Relaxed structures from a DFT study of these cases:
- a Si dangling bond (backed by three C) near the interface of SiO2 on the polar faces of 4H-SiC (model 2)
- a Si dangling bond (backed by three C) with added H near the interface of SiO2 on the polar faces of 4H-SiC (model 2)

They can include metastable forms and reference structures, such as a clean host or a free molecule. Learned potentials proposed many of the starting structures, and made any amorphous part.

A periodic cell (C91H9O62Si119, net moment 1 μB), relaxed in r2SCAN:
281
Lattice="11.0972 0 0 -0.4268 11.089 0 -0.5752 0.4311 25.8088" pbc="T T T"
C 1.589 0.625 0.67
C 9.683 1.323 0.654
C 3.69 2.87 0.691
C 8.82 4.263 0.722
C 5.822 5.072 0.697
C 2.794 5.802 0.712
C 4.965 7.999 0.744
C 7.073 10.179 0.676
C 4.123 10.988 0.685
C 6.687 2.067 0.762
C 0.705 3.565 0.798
C -0.184 6.511 0.764
C 7.957 7.258 0.761
C 1.961 8.742 0.764
C 10.1 9.48 0.765
Si 3.267 1.138 1.332
Si 0.285 1.828 1.339
Si 8.396 2.546 1.338
Si 5.402 3.315 1.313
Si 7.55 5.528 1.335
Si 4.513 6.292 1.334
Si 3.684 9.231 1.298
Si 0.708 9.994 1.33
Si 8.809 10.702 1.292
Si 6.255 0.357 1.35
Si 2.405 4.074 1.37
Si 10.509 4.782 1.392
Si 1.528 7.027 1.371
Si 9.653 7.761 1.363
Si 6.664 8.464 1.362
C 6.249 0.355 3.238
C 3.266 1.115 3.228
C 0.274 1.833 3.234
C 8.391 2.567 3.233
C 5.4 3.329 3.216
C 7.531 5.528 3.233
C 4.533 6.277 3.228
C 6.672 8.488 3.25
C 3.688 9.251 3.208
C 0.698 9.992 3.227
C 8.792 10.709 3.205
C 2.408 4.061 3.252
C 10.512 4.792 3.268
C 1.547 7.021 3.254
C 9.658 7.758 3.25
Si 1.978 8.761 3.847
Si 1.556 0.614 3.867
Si 9.663 1.338 3.857
Si 6.677 2.088 3.853
Si 3.694 2.836 3.868
Si 0.699 3.561 3.881
Si 8.804 4.292 3.872
Si 5.819 5.047 3.857
Si 2.832 5.785 3.866
Si -0.162 6.525 3.872
Si 7.954 7.257 3.868
Si 4.958 8.006 3.854
Si 10.088 9.488 3.853
Si 7.099 10.214 3.861
Si 4.112 10.964 3.857
C 9.667 1.347 5.747
C 6.67 2.094 5.744
C 5.819 5.041 5.748
C 2.846 5.766 5.74
C -0.174 6.517 5.743
C 4.954 8.001 5.742
C 1.981 8.772 5.727
C 10.093 9.487 5.743
C 7.102 10.224 5.745
C 4.11 10.968 5.747
C 1.554 0.62 5.76
C 3.69 2.828 5.761
C 0.701 3.567 5.77
C 8.803 4.293 5.759
C 7.952 7.255 5.752
Si 10.942 0.117 6.39
Si 7.957 0.869 6.369
Si 4.97 1.598 6.391
Si 1.98 2.34 6.402
Si 10.091 3.071 6.396
Si 7.097 3.814 6.394
Si 4.116 4.552 6.396
Si 1.13 5.309 6.403
Si 9.235 6.017 6.379
Si 6.238 6.767 6.37
Si 3.229 7.505 6.371
Si 0.281 8.241 6.385
Si 8.388 8.989 6.365
Si 5.386 9.728 6.365
Si 2.405 10.478 6.388
H 1.557 7.021 7.124
C 8.384 8.989 8.249
C 7.958 0.884 8.255
C 4.97 1.6 8.294
C 1.981 2.337 8.303
C 10.09 3.072 8.299
C 7.096 3.82 8.298
C 4.109 4.557 8.301
C 1.126 5.283 8.32
C 9.253 6.01 8.265
C 6.243 6.763 8.259
C 3.236 7.505 8.271
C 0.263 8.255 8.3
C 5.386 9.727 8.251
C 2.401 10.473 8.29
C -0.587 11.209 8.292
Si 7.975 7.243 8.839
Si 7.105 10.247 8.831
Si 1.545 0.613 8.926
Si 9.659 1.353 8.922
Si 6.678 2.096 8.924
Si 3.689 2.832 8.931
Si 0.697 3.559 8.941
Si 8.807 4.301 8.926
Si 5.814 5.051 8.928
Si -0.157 6.522 8.938
Si 4.944 7.99 8.85
Si 1.975 8.751 8.925
Si 10.076 9.484 8.912
Si 4.116 10.958 8.905
Si 2.833 5.785 8.95
C 7.983 7.234 10.687
C 4.924 7.976 10.705
C 7.108 10.252 10.677
C 1.54 0.616 10.822
C 9.657 1.35 10.826
C 6.683 2.092 10.829
C 3.688 2.833 10.825
C 0.696 3.57 10.837
C 8.802 4.304 10.828
C 5.809 5.048 10.836
C -0.151 6.529 10.838
C 1.982 8.75 10.813
C 10.082 9.474 10.807
C 4.122 10.954 10.796
C 2.828 5.795 10.856
Si 6.672 8.49 11.122
Si 6.271 0.346 11.412
Si 3.26 1.098 11.429
Si 7.522 5.562 11.428
Si 9.637 7.746 11.432
Si 3.708 9.218 11.421
Si 0.699 9.971 11.445
Si 8.784 10.7 11.413
Si 0.258 1.853 11.478
Si 8.389 2.579 11.49
Si 5.398 3.312 11.478
Si 2.405 4.065 11.48
Si 10.506 4.803 11.465
Si 4.538 6.29 11.484
Si 1.556 7.046 11.492
C 6.665 8.479 12.848
C 6.298 0.315 13.323
C 3.269 1.085 13.313
C 7.505 5.595 13.327
C 3.754 9.213 13.328
C 0.702 9.968 13.341
C 8.765 10.663 13.311
C 0.242 1.863 13.404
C 8.4 2.581 13.434
C 5.404 3.288 13.402
C 2.408 4.07 13.381
C 10.495 4.819 13.356
C 1.554 7.086 13.416
C 9.605 7.745 13.366
C 4.548 6.301 13.473
Si 7.044 9.976 13.844
Si 1.543 0.617 13.93
Si 7.776 7.428 13.863
Si 5.202 8.069 13.888
Si 10.074 9.457 13.888
Si 4.162 10.949 13.861
Si 9.645 1.263 14.018
Si 6.7 2.024 14.001
Si 3.673 2.797 13.966
Si 0.678 3.607 14.011
Si 8.78 4.37 13.978
Si 5.839 5.038 13.977
Si -0.181 6.549 13.975
Si 2.049 8.834 14.033
Si 2.801 5.813 14.052
C 6.681 8.506 15.168
H 1.513 0.617 15.396
O 9.98 9.431 15.52
O 4.256 10.898 15.492
O 9.714 0.912 15.649
O 6.761 1.887 15.633
O 3.595 2.675 15.591
O 8.626 4.526 15.618
O 6.016 5.03 15.613
O -0.056 6.418 15.613
O 0.686 3.872 15.655
O 2.502 5.758 15.695
O 2.231 9.231 15.671
Si 1.008 5.366 16.277
H 6.698 8.52 16.253
Si 3.177 10.277 16.525
Si 9.596 10.63 16.509
Si 7.329 4.826 16.553
Si 3.567 2.044 17.069
O 2.925 0.533 17.173
Si 6.591 2.124 17.224
O 7.542 6.09 17.514
O 8.331 10.207 17.453
O -0.244 10.81 17.5
O 7.063 3.619 17.571
O 5.061 1.929 17.654
O 4.038 9.551 17.673
O 0.836 5.48 17.875
O 2.764 3.102 17.998
O 7.498 1.215 18.165
O 5.796 7.727 18.458
Si 7.924 11.096 18.758
O 0.737 1.839 18.877
Si 6.913 6.649 18.887
Si 4.493 8.579 18.858
Si 0.17 0.375 18.97
O 3.285 7.551 19.084
Si 1.927 2.785 19.347
O 9.729 0.459 19.474
Si 0.55 5.413 19.471
O 8.106 7.461 19.585
O 6.341 5.501 19.908
O 10.114 5.775 19.876
O -0.498 8.366 19.926
O 7.061 10.381 19.909
O 1.101 4 19.994
O 0.679 10.657 20.019
O 3.78 5.242 20.297
Si 9.509 7.225 20.312
O 4.762 9.337 20.268
O 5.315 0.804 20.362
O 2.931 2.113 20.412
O 1.414 6.448 20.357
Si 2.996 6.649 20.378
Si 5.697 10.561 20.758
Si 5.229 4.842 20.9
Si 0.199 9.438 20.936
Si 4.359 1.861 21.113
O 5.232 3.234 21.076
O 3.498 7.389 21.719
O 1.403 8.861 21.824
O 9.184 7.451 21.89
O 10.141 9.902 21.98
O 6.03 10.621 22.346
O 5.379 5.432 22.408
O 3.994 1.21 22.557
Si 2.707 8.421 22.659
Si 9.352 8.775 22.818
O 3.551 9.725 23.093
O 8.005 9.4 23.41
Si 6.998 10.646 23.64
Si 3.101 11.186 23.625
O 8.144 1.004 23.769
Si 5.506 4.706 23.84
O 1.484 11.063 23.86
O 4.583 3.373 24.031
O 7.021 4.193 23.954
O 2.44 7.638 24.044
O -0.421 1.147 24.082
O 1.894 2.498 24.121
O 2.705 4.939 24.055
O 10.236 8.31 24.091
O 9.365 3.377 24.202
O 0.449 6.023 24.228
O 8.959 6.016 24.207
Si 1.093 1.162 24.62
Si 9.286 1.805 24.596
Si 3.074 3.47 24.652
Si 8.39 4.584 24.689
Si 1.992 6.228 24.686
Si 10.257 6.832 24.746
O 5.226 5.773 25.048
O 6.239 10.383 25.047
O 4.151 0.56 25.051
H 6.107 2.44 25.478
H 0.127 4.015 25.512
H 7.358 7.713 25.473
H 4.429 8.419 25.458
H 1.351 9.159 25.479
H 9.549 9.87 25.483

A periodic cell (C91H9O62Si119, net moment 1 μB), relaxed in r2SCAN:
281
Lattice="11.0972 0 0 -0.4268 11.089 0 -0.5752 0.4311 25.8088" pbc="T T T"
C 9.684 1.326 0.643
C 1.591 0.628 0.654
C 3.69 2.869 0.687
C 8.817 4.262 0.711
C 5.822 5.069 0.696
C 2.799 5.795 0.697
C -0.183 6.506 0.75
C 7.95 7.253 0.74
C 4.967 7.993 0.735
C 1.964 8.74 0.746
C 10.097 9.481 0.747
C 7.07 10.179 0.667
C 4.124 10.989 0.677
C 6.687 2.065 0.761
C 0.708 3.562 0.789
Si 6.255 0.356 1.348
Si 3.266 1.137 1.326
Si 0.286 1.827 1.331
Si 8.396 2.546 1.333
Si 5.402 3.313 1.312
Si 7.549 5.526 1.329
Si 4.512 6.289 1.331
Si 1.534 7.021 1.348
Si 9.646 7.756 1.334
Si 3.689 9.231 1.281
Si 0.71 9.997 1.304
Si 8.804 10.706 1.273
Si 2.406 4.074 1.367
Si 10.508 4.775 1.377
Si 6.664 8.462 1.354
C 6.247 0.356 3.237
C 3.265 1.116 3.224
C 0.273 1.833 3.229
C 8.389 2.568 3.231
C 5.398 3.328 3.216
C 10.51 4.782 3.247
C 7.529 5.526 3.23
C 4.531 6.275 3.23
C 1.562 7.007 3.223
C 9.64 7.75 3.217
C 6.671 8.487 3.244
C 3.697 9.254 3.185
C 0.703 10.006 3.195
C 8.781 10.717 3.177
C 2.408 4.061 3.253
Si 9.661 1.336 3.85
Si -0.158 6.525 3.83
Si 4.956 8.007 3.847
Si 1.979 8.756 3.805
Si 10.084 9.488 3.799
Si 1.556 0.614 3.857
Si 6.677 2.088 3.852
Si 3.694 2.835 3.866
Si 0.697 3.56 3.874
Si 8.805 4.293 3.867
Si 5.818 5.046 3.856
Si 2.831 5.785 3.869
Si 7.951 7.255 3.858
Si 7.099 10.214 3.854
Si 4.11 10.962 3.852
C 9.666 1.349 5.745
C 6.67 2.094 5.745
C 5.815 5.042 5.749
C -0.163 6.471 5.727
C 4.958 8.001 5.74
Si 0.27 8.258 5.714
C 2.033 8.768 5.707
C 10.047 9.531 5.702
C 7.099 10.224 5.743
C 4.107 10.967 5.746
C 1.552 0.61 5.759
C 3.688 2.831 5.762
C 0.699 3.562 5.769
C 8.803 4.297 5.758
C 2.825 5.784 5.761
C 7.961 7.256 5.751
Si 10.939 0.121 6.393
Si 7.957 0.868 6.37
Si 4.968 1.599 6.391
Si 1.98 2.334 6.402
Si 10.087 3.07 6.396
Si 7.096 3.815 6.394
Si 4.109 4.557 6.399
Si 1.125 5.289 6.408
Si 9.243 6.018 6.385
Si 6.243 6.767 6.371
Si 3.247 7.509 6.378
Si 8.383 8.99 6.368
Si 5.385 9.73 6.364
Si 2.405 10.471 6.394
H 0.274 8.194 7.478
C 7.958 0.882 8.258
C 4.968 1.599 8.297
C 1.979 2.333 8.306
C 10.09 3.07 8.302
C 7.095 3.819 8.301
C 4.106 4.558 8.305
C 1.123 5.291 8.317
C 9.26 6.011 8.275
C 6.244 6.763 8.263
C 3.227 7.505 8.267
C 8.391 8.987 8.257
C 5.386 9.725 8.255
C 2.399 10.464 8.299
C -0.587 11.2 8.3
C 0.268 8.242 8.563
Si 7.978 7.241 8.849
Si 7.104 10.245 8.838
Si 1.544 0.609 8.934
Si 9.657 1.351 8.929
Si 6.678 2.095 8.927
Si 3.687 2.831 8.934
Si 0.698 3.562 8.943
Si 8.807 4.298 8.933
Si 5.812 5.051 8.931
Si 2.827 5.79 8.946
Si 4.937 7.988 8.854
Si 4.117 10.956 8.911
Si -0.159 6.484 9.003
Si 2.008 8.749 8.981
Si 10.058 9.497 8.973
C 7.985 7.232 10.699
C 4.926 7.975 10.711
C 7.109 10.251 10.686
C 1.54 0.612 10.831
C 9.656 1.347 10.835
C 6.683 2.091 10.834
C 3.687 2.832 10.829
C 0.695 3.567 10.843
C 8.802 4.301 10.837
C 5.809 5.047 10.841
C 4.122 10.952 10.805
C 2.826 5.795 10.86
C -0.153 6.509 10.888
C 2 8.75 10.858
C 10.072 9.481 10.854
Si 6.672 8.488 11.133
Si 6.27 0.346 11.42
Si 3.261 1.096 11.437
Si 7.522 5.56 11.437
Si 3.719 9.218 11.447
Si 8.776 10.704 11.441
Si 0.259 1.85 11.486
Si 8.387 2.578 11.498
Si 5.397 3.311 11.482
Si 2.404 4.064 11.486
Si 10.504 4.789 11.494
Si 4.537 6.289 11.488
Si 1.56 7.041 11.519
Si 9.634 7.74 11.459
Si 0.702 9.971 11.47
C 6.667 8.478 12.861
C 6.297 0.315 13.332
C 3.269 1.084 13.32
C 7.505 5.592 13.338
C 8.76 10.665 13.335
C 0.242 1.86 13.413
C 8.399 2.579 13.443
C 5.404 3.287 13.407
C 2.407 4.069 13.389
C 10.493 4.809 13.38
C 1.555 7.083 13.439
C 9.604 7.741 13.389
C 3.76 9.213 13.351
C 0.703 9.967 13.363
C 4.547 6.299 13.48
Si 1.544 0.617 13.943
Si 7.775 7.426 13.878
Si 5.204 8.066 13.902
Si 10.072 9.456 13.905
Si 7.042 9.975 13.86
Si 4.163 10.952 13.874
Si 9.645 1.264 14.034
Si 6.699 2.023 14.01
Si 3.672 2.796 13.971
Si 0.68 3.602 14.026
Si 8.777 4.365 13.992
Si 5.838 5.035 13.983
Si -0.181 6.543 13.995
Si 2.803 5.809 14.066
Si 2.052 8.833 14.052
C 6.679 8.502 15.182
H 1.517 0.627 15.409
O 9.979 9.43 15.537
O 4.254 10.91 15.504
O 6.759 1.891 15.642
O 3.595 2.676 15.596
O 8.621 4.52 15.631
O 6.011 5.025 15.619
O -0.052 6.409 15.632
O 9.722 0.917 15.665
O 0.695 3.864 15.671
O 2.509 5.75 15.709
O 2.234 9.235 15.688
Si 1.015 5.358 16.293
H 6.695 8.515 16.266
Si 3.177 10.285 16.538
Si 9.598 10.632 16.522
Si 7.323 4.824 16.562
Si 3.566 2.05 17.076
O 2.922 0.54 17.184
Si 6.588 2.127 17.233
O 7.537 6.094 17.514
O 8.331 10.211 17.462
O -0.241 10.806 17.513
O 7.057 3.621 17.583
O 5.058 1.931 17.662
O 4.045 9.562 17.682
O 0.844 5.475 17.89
O 2.764 3.112 18.002
O 7.495 1.216 18.173
O 5.793 7.729 18.465
Si 7.926 11.1 18.765
O 0.74 1.845 18.875
Si 6.915 6.655 18.89
Si 4.492 8.584 18.864
Si 0.172 0.381 18.978
O 3.28 7.561 19.085
Si 1.929 2.789 19.351
O 9.73 0.468 19.479
Si 0.553 5.411 19.485
O 8.114 7.469 19.576
O 6.349 5.508 19.915
O 10.117 5.779 19.883
O -0.491 8.37 19.93
O 7.066 10.38 19.914
O 1.101 3.998 20.009
O 0.681 10.667 20.029
O 3.786 5.249 20.29
Si 9.511 7.231 20.311
O 4.762 9.341 20.273
O 5.324 0.809 20.359
O 2.936 2.112 20.408
O 1.417 6.448 20.368
Si 2.999 6.654 20.378
Si 5.701 10.563 20.759
Si 5.233 4.847 20.899
Si 0.203 9.443 20.942
Si 4.365 1.863 21.109
O 5.235 3.239 21.073
O 3.505 7.394 21.718
O 1.409 8.866 21.826
O 9.175 7.459 21.886
O 10.142 9.906 21.983
O 6.032 10.62 22.346
O 5.375 5.434 22.409
O 4 1.209 22.55
Si 2.712 8.424 22.659
Si 9.352 8.778 22.818
O 3.555 9.726 23.099
O 8.01 9.404 23.42
Si 6.998 10.647 23.64
Si 3.104 11.19 23.621
O 8.143 1.005 23.767
Si 5.507 4.704 23.838
O 1.486 11.068 23.849
O 7.022 4.193 23.943
O 4.588 3.368 24.029
O 2.713 4.936 24.04
O 2.444 7.635 24.039
O -0.42 1.15 24.07
O 1.896 2.502 24.109
O 10.245 8.305 24.082
O 9.367 3.38 24.191
O 0.455 6.016 24.215
O 8.962 6.014 24.195
Si 1.095 1.167 24.607
Si 9.288 1.809 24.588
Si 3.077 3.468 24.646
Si 8.39 4.584 24.679
Si 1.998 6.221 24.674
Si 10.262 6.825 24.733
O 4.149 0.575 25.044
O 5.226 5.769 25.048
O 6.226 10.386 25.039
H 4.436 8.403 25.449
H 6.105 2.438 25.477
H 0.138 4.008 25.503
H 7.332 7.701 25.452
H 1.357 9.156 25.461
H 9.544 9.876 25.464

A periodic cell (C91H9O62Si119, charge +1), relaxed in r2SCAN:
281
Lattice="11.0972 0 0 -0.4268 11.089 0 -0.5752 0.4311 25.8088" pbc="T T T"
C 1.584 0.624 0.67
C 9.678 1.324 0.652
C 3.682 2.873 0.7
C 8.816 4.263 0.724
C 5.815 5.072 0.702
C 2.787 5.804 0.719
C 7.069 10.18 0.669
C 4.118 10.989 0.683
C 6.682 2.067 0.763
C 0.702 3.566 0.809
C -0.19 6.511 0.765
C 7.953 7.255 0.759
C 4.959 7.996 0.751
C 1.957 8.742 0.764
C 10.096 9.479 0.766
Si 6.252 0.357 1.344
Si 3.261 1.139 1.329
Si 0.28 1.825 1.331
Si 8.392 2.545 1.333
Si 5.397 3.313 1.311
Si 7.545 5.526 1.331
Si 4.504 6.291 1.336
Si 3.679 9.234 1.292
Si 0.704 9.995 1.324
Si 8.805 10.702 1.282
Si 2.401 4.079 1.375
Si 10.502 4.783 1.389
Si 1.519 7.03 1.363
Si 9.649 7.76 1.359
Si 6.663 8.465 1.351
C 6.247 0.354 3.235
C 3.261 1.119 3.228
C 0.269 1.828 3.229
C 8.387 2.564 3.232
C 5.395 3.329 3.218
C 7.522 5.527 3.234
C 6.673 8.488 3.241
C 3.684 9.255 3.208
C 0.695 9.992 3.227
C 8.79 10.706 3.2
C 2.401 4.075 3.276
C 10.505 4.791 3.27
C 4.515 6.279 3.251
C 1.53 7.033 3.257
C 9.653 7.755 3.251
Si 9.657 1.333 3.85
Si 2.8 5.814 3.846
Si 4.964 8.017 3.833
Si 1.974 8.769 3.841
Si 10.084 9.486 3.846
Si 1.553 0.614 3.862
Si 6.674 2.086 3.851
Si 3.694 2.837 3.868
Si 0.685 3.55 3.863
Si 8.795 4.288 3.868
Si 5.813 5.043 3.857
Si -0.174 6.524 3.869
Si 7.949 7.254 3.861
Si 7.099 10.215 3.853
Si 4.111 10.969 3.852
C 9.663 1.331 5.741
C 6.669 2.09 5.743
C 5.817 5.038 5.749
C 7.956 7.251 5.747
C 4.997 8.018 5.723
C 1.981 8.756 5.735
C 10.099 9.476 5.739
C 7.112 10.223 5.739
C 4.111 10.965 5.744
C 1.552 0.611 5.755
C 3.687 2.823 5.762
C 0.679 3.518 5.754
C 8.801 4.288 5.756
C 2.841 5.755 5.775
C -0.158 6.511 5.755
Si 10.941 0.109 6.392
Si 7.956 0.864 6.371
Si 4.973 1.593 6.395
Si 1.984 2.319 6.409
Si 10.063 3.042 6.4
Si 7.097 3.806 6.398
Si 4.146 4.516 6.421
Si 0.988 5.201 6.404
Si 9.226 6.012 6.383
Si 6.254 6.758 6.377
Si 3.325 7.656 6.369
Si 0.273 8.244 6.392
Si 8.391 8.984 6.367
Si 5.408 9.751 6.368
Si 2.405 10.485 6.393
H 2.439 6.188 6.716
C 3.238 7.506 8.241
C 8.387 8.983 8.246
C 5.389 9.724 8.248
C 7.959 0.879 8.253
C 4.97 1.596 8.293
C 1.98 2.331 8.302
C 10.088 3.064 8.296
C 7.095 3.815 8.297
C 4.109 4.553 8.307
C 1.121 5.277 8.293
C 9.253 6.004 8.262
C 6.244 6.758 8.258
C 0.272 8.242 8.283
C 2.402 10.468 8.287
C -0.585 11.201 8.289
Si 7.977 7.24 8.844
Si 7.109 10.242 8.836
Si 1.544 0.607 8.931
Si 9.658 1.344 8.928
Si 6.679 2.09 8.93
Si 3.688 2.821 8.94
Si 0.695 3.549 8.946
Si 8.806 4.295 8.932
Si 5.819 5.047 8.938
Si -0.157 6.521 8.932
Si 4.948 7.987 8.855
Si 1.972 8.745 8.917
Si 10.083 9.473 8.911
Si 4.118 10.954 8.91
Si 2.833 5.78 8.956
C 7.983 7.228 10.686
C 4.924 7.971 10.7
C 7.11 10.247 10.676
C 1.541 0.611 10.819
C 9.658 1.344 10.824
C 6.684 2.087 10.828
C 3.689 2.829 10.825
C 0.696 3.567 10.832
C 8.802 4.299 10.826
C 5.809 5.043 10.836
C 2.826 5.794 10.847
C -0.148 6.523 10.827
C 1.984 8.742 10.801
C 10.085 9.467 10.8
C 4.123 10.949 10.794
Si 6.673 8.485 11.123
Si 6.272 0.341 11.416
Si 3.261 1.092 11.433
Si 7.523 5.558 11.431
Si 9.638 7.74 11.432
Si 3.708 9.213 11.421
Si 0.7 9.965 11.443
Si 8.786 10.692 11.414
Si 0.259 1.847 11.481
Si 8.39 2.573 11.495
Si 5.399 3.306 11.483
Si 2.405 4.059 11.481
Si 10.506 4.799 11.466
Si 4.539 6.287 11.486
Si 1.553 7.044 11.492
C 6.665 8.473 12.846
C 6.299 0.31 13.322
C 3.27 1.08 13.312
C 7.505 5.59 13.325
C 3.754 9.208 13.323
C 0.704 9.963 13.335
C 8.766 10.657 13.307
C 0.244 1.86 13.4
C 8.401 2.576 13.433
C 5.405 3.284 13.401
C 2.409 4.067 13.376
C 10.495 4.815 13.352
C 1.554 7.082 13.409
C 9.607 7.74 13.36
C 4.546 6.296 13.467
Si 7.046 9.97 13.845
Si 1.544 0.612 13.93
Si 7.777 7.423 13.863
Si 5.202 8.064 13.888
Si 10.075 9.452 13.887
Si 4.163 10.944 13.863
Si 9.647 1.257 14.019
Si 6.701 2.019 14.004
Si 3.673 2.792 13.968
Si 0.678 3.604 14.011
Si 8.78 4.365 13.98
Si 5.84 5.033 13.978
Si -0.181 6.544 13.974
Si 2.049 8.83 14.033
Si 2.8 5.809 14.052
C 6.682 8.5 15.166
H 1.51 0.611 15.396
O 9.98 9.424 15.516
O 4.258 10.888 15.49
O 9.718 0.903 15.645
O 6.763 1.882 15.632
O 3.593 2.673 15.589
O 8.624 4.526 15.617
O 6.017 5.031 15.611
O -0.055 6.415 15.608
O 0.687 3.871 15.652
O 2.501 5.756 15.69
O 2.231 9.229 15.665
Si 1.007 5.364 16.28
H 6.7 8.514 16.251
Si 3.175 10.272 16.526
Si 9.597 10.622 16.51
Si 7.328 4.825 16.557
Si 3.567 2.042 17.07
O 2.922 0.531 17.164
Si 6.592 2.119 17.225
O 8.331 10.202 17.45
O 7.54 6.089 17.517
O -0.24 10.8 17.497
O 5.061 1.918 17.649
O 7.059 3.615 17.568
O 4.032 9.544 17.673
O 0.834 5.481 17.875
O 2.768 3.102 17.998
O 7.502 1.211 18.162
O 5.793 7.724 18.458
Si 7.927 11.091 18.757
O 0.743 1.834 18.866
Si 6.911 6.648 18.892
Si 4.49 8.574 18.86
Si 0.175 0.371 18.966
O 3.283 7.548 19.09
Si 1.927 2.783 19.345
O 9.733 0.452 19.47
Si 0.546 5.41 19.474
O 8.103 7.461 19.591
O 6.339 5.5 19.913
O 10.111 5.775 19.88
O -0.5 8.366 19.931
O 7.061 10.379 19.908
O 1.095 3.996 19.99
O 0.683 10.656 20.017
O 3.777 5.239 20.305
Si 9.506 7.225 20.315
O 4.758 9.336 20.268
O 5.316 0.804 20.367
O 2.93 2.114 20.412
O 1.411 6.444 20.363
Si 2.992 6.645 20.383
Si 5.697 10.558 20.754
Si 5.228 4.841 20.903
Si 0.199 9.44 20.936
Si 4.358 1.861 21.113
O 5.231 3.234 21.089
O 3.493 7.384 21.728
O 1.401 8.866 21.831
O 9.182 7.455 21.896
O 10.144 9.908 21.983
O 6.03 10.611 22.345
O 5.375 5.433 22.414
O 3.991 1.212 22.56
Si 2.704 8.422 22.661
Si 9.354 8.781 22.818
O 3.551 9.722 23.107
O 8.017 9.409 23.431
Si 6.995 10.644 23.637
Si 3.1 11.187 23.623
O 8.13 1.009 23.776
Si 5.499 4.709 23.844
O 1.483 11.063 23.867
O 4.58 3.374 24.047
O 7.012 4.193 23.969
O -0.429 1.143 24.085
O 1.885 2.502 24.129
O 2.703 4.941 24.064
O 2.432 7.642 24.052
O 10.241 8.312 24.094
O 9.364 3.381 24.206
O 0.443 6.015 24.239
O 8.951 6.02 24.213
Si 1.088 1.161 24.615
Si 9.279 1.807 24.59
Si 3.067 3.47 24.654
Si 8.386 4.586 24.687
Si 1.987 6.23 24.684
Si 10.252 6.834 24.741
O 6.228 10.381 25.044
O 4.146 0.569 25.053
O 5.215 5.777 25.056
H 6.1 2.443 25.479
H 0.132 4.021 25.522
H 7.359 7.709 25.471
H 4.418 8.406 25.465
H 1.347 9.158 25.479
H 9.546 9.864 25.483
